Relaxed point defects in Nd6Cu16Al7 (Fm-3m)

Each is one defect in a periodic cell, named by the atoms that it adds and removes. Nearby atoms may have rearranged, and its site needn't be the most stable one. Unless it was free, the lattice is the bulk crystal's, which may come from another functional.

One interstitial H atom (Al7Cu16HNd6), relaxed in r2SCAN with the lattice free:
30
Lattice="6.2383 0 -6.2383 -6.2383 -6.2383 0 0 6.2383 -6.2383" pbc="T T T"
Al 3.094 3.092 -12.457
H 6.213 6.211 -12.457
Cu 2.173 2.171 -10.258
Cu 4.015 4.013 -10.258
Nd -0.025 -0.027 -9.753
Al 3.094 -0.027 -9.337
Al -0.025 3.092 -9.337
Al 6.213 3.092 -9.337
Al 3.094 6.211 -9.337
Cu 4.015 2.171 -8.417
Cu 2.173 4.013 -8.417
Cu -1.571 -1.574 -7.764
Cu 1.521 -1.574 -7.764
Cu -1.571 1.519 -7.764
Cu 1.521 1.519 -7.764
Nd -0.025 -3.562 -6.218
Nd -3.559 -0.027 -6.218
Al -0.025 -0.027 -6.218
Nd 3.509 -0.027 -6.218
Al 3.094 3.092 -6.218
Nd -0.025 3.507 -6.218
Cu -1.571 -1.574 -4.672
Cu 1.521 -1.574 -4.672
Cu -1.571 1.519 -4.672
Cu 1.521 1.519 -4.672
Cu -2.223 -4.067 -4.02
Cu -4.065 -2.226 -4.02
Nd -0.025 -0.027 -2.684
Cu -4.065 -4.067 -2.178
Cu -2.223 -2.226 -2.178
